Relaxed point defects in Fe5GeB2 (I4/mcm)

Each is one defect in a periodic cell, named by the atoms that it adds and removes. Nearby atoms may have rearranged, and its site needn't be the most stable one. Unless it was free, the lattice is the bulk crystal's, which may come from another functional.

One interstitial Fe atom (B20Fe51Ge10, net moment 118.3 μB), relaxed in r2SCAN with the lattice free:
81
Lattice="8.4051 -2.8017 -5.3265 2.8017 8.4051 -5.3264 2.8017 8.405 5.3265" pbc="T T T"
Fe 8.407 5.6 -7.994
Ge 11.095 5.611 -8.001
Fe 9.338 0.969 -6.763
Fe 10.217 3.789 -6.673
Fe 6.597 7.411 -6.673
Fe 10.249 9.313 -6.72
Fe 7.267 4.448 -6.47
Fe 9.547 6.752 -6.47
B 9.064 -0.663 -5.355
Fe 11.21 11.184 -5.421
B 7.749 0.639 -5.329
B 9.046 4.958 -5.311
B 7.768 6.242 -5.311
B 4.964 7.744 -5.333
B 6.265 9.059 -5.307
B 11.895 9.084 -5.315
B 9.065 10.562 -5.329
Fe 8.411 2.761 -5.231
B 6.202 3.377 -5.191
Fe 5.586 5.599 -5.241
B 10.612 7.823 -5.191
Fe 8.403 8.439 -5.231
Fe 12.361 12.865 -4.192
Fe 7.416 -0.995 -3.989
Fe 9.398 12.195 -3.989
Fe 9.338 0.886 -3.911
Fe 6.511 1.785 -3.859
Fe 4.638 3.718 -3.872
Fe 10.28 3.727 -3.861
Fe 3.715 6.56 -3.942
Fe 6.534 7.474 -3.861
Fe 4.633 9.333 -3.899
Fe 10.303 9.415 -3.859
Fe 7.476 10.314 -3.911
Fe 7.491 4.688 -3.799
Fe 9.323 6.513 -3.799
Ge 5.594 -0.117 -2.661
Ge 8.401 2.737 -2.667
Ge 2.804 2.799 -2.656
Ge 5.544 5.606 -2.668
Ge 8.413 8.463 -2.667
Ge 5.605 11.204 -2.679
Ge 11.22 11.317 -2.661
Ge 8.52 13.994 -2.675
Fe 6.533 3.728 -1.474
Fe 9.32 4.684 -1.537
Fe 7.494 6.516 -1.537
Fe 4.592 7.496 -1.476
Fe 10.281 7.473 -1.474
Fe 6.525 9.369 -1.463
Fe 4.686 13.038 -1.463
Fe 6.619 14.911 -1.476
Fe 1.914 0.928 -1.424
Fe 4.674 1.827 -1.437
Fe 3.693 4.669 -1.424
Fe 3.725 10.271 -1.408
Fe 9.367 10.292 -1.394
Fe 7.485 12.136 -1.408
Fe 5.568 5.596 -0.105
B 6.184 7.805 -0.144
Fe 8.406 8.421 -0.094
B 5.026 14.602 -0.144
Fe 2.804 2.798 -0.005
B 4.948 3.459 -0.028
B 2.144 4.943 0.019
B 7.765 4.961 -0.024
B 9.049 6.239 -0.024
B 3.445 6.258 -0.007
B 4.923 9.088 -0.02
B 7.721 10.521 0.011
Fe 5.605 11.204 -0.004
B 6.288 13.319 -0.02
Fe 2.823 8.403 0.085
Fe 7.255 6.74 1.134
Fe 3.776 4.669 1.428
Fe 4.694 7.442 1.385
Fe 6.538 9.323 1.399
Fe 4.673 13.084 1.399
Fe 3.771 10.284 1.454
Ge 2.865 8.396 2.658
Fe 2.841 8.406 5.222
